Relaxed surfaces of GaAsO4 (Cmmm)

Miller indices refer to the conventional cell with roughly a = 6.3 Å, b = 6.2 Å, c = 2.9 Å. A slab's termination, or an adsorbate's site, needn't be the most stable one. Unless it was free, the lattice is the bulk crystal's, which may come from another functional.

A (100) slab (7 As, 7 Ga and 28 O atoms), relaxed in r2SCAN with the first 8 atoms held:
42
Lattice="2.878 0 0 0 6.1056 0 0 0 35.8722" pbc="T T F"
O 0 0 15.879
O 0 3.053 16.738
Ga 0 0 17.936
O 1.439 1.256 17.936
As 1.439 3.053 17.936
O 1.439 4.85 17.936
O 0 3.053 19.135
O 0 0 19.994
O 0 0 6.914
As 1.439 0 8.028
O 1.439 1.839 8.059
O 1.439 4.266 8.059
Ga 0 3.053 8.328
O 0 0 9.325
O 0 3.053 10.258
Ga 0 0 11.333
O 1.439 1.263 11.426
O 1.439 4.842 11.426
As 1.439 3.053 11.472
O 0 3.053 12.643
O 0 0 13.472
As 1.439 0 14.667
O 1.439 1.8 14.68
Ga 0 3.053 14.71
O 1.439 4.306 14.68
As 1.439 0 21.205
O 1.439 1.8 21.192
Ga 0 3.053 21.162
O 1.439 4.306 21.192
O 0 0 22.4
O 0 3.053 23.229
O 1.439 1.263 24.446
As 1.439 3.053 24.4
O 1.439 4.842 24.446
Ga 0 0 24.54
O 0 3.053 25.614
O 0 0 26.547
Ga 0 3.053 27.545
As 1.439 0 27.845
O 1.439 1.839 27.814
O 1.439 4.266 27.814
O 0 0 28.959
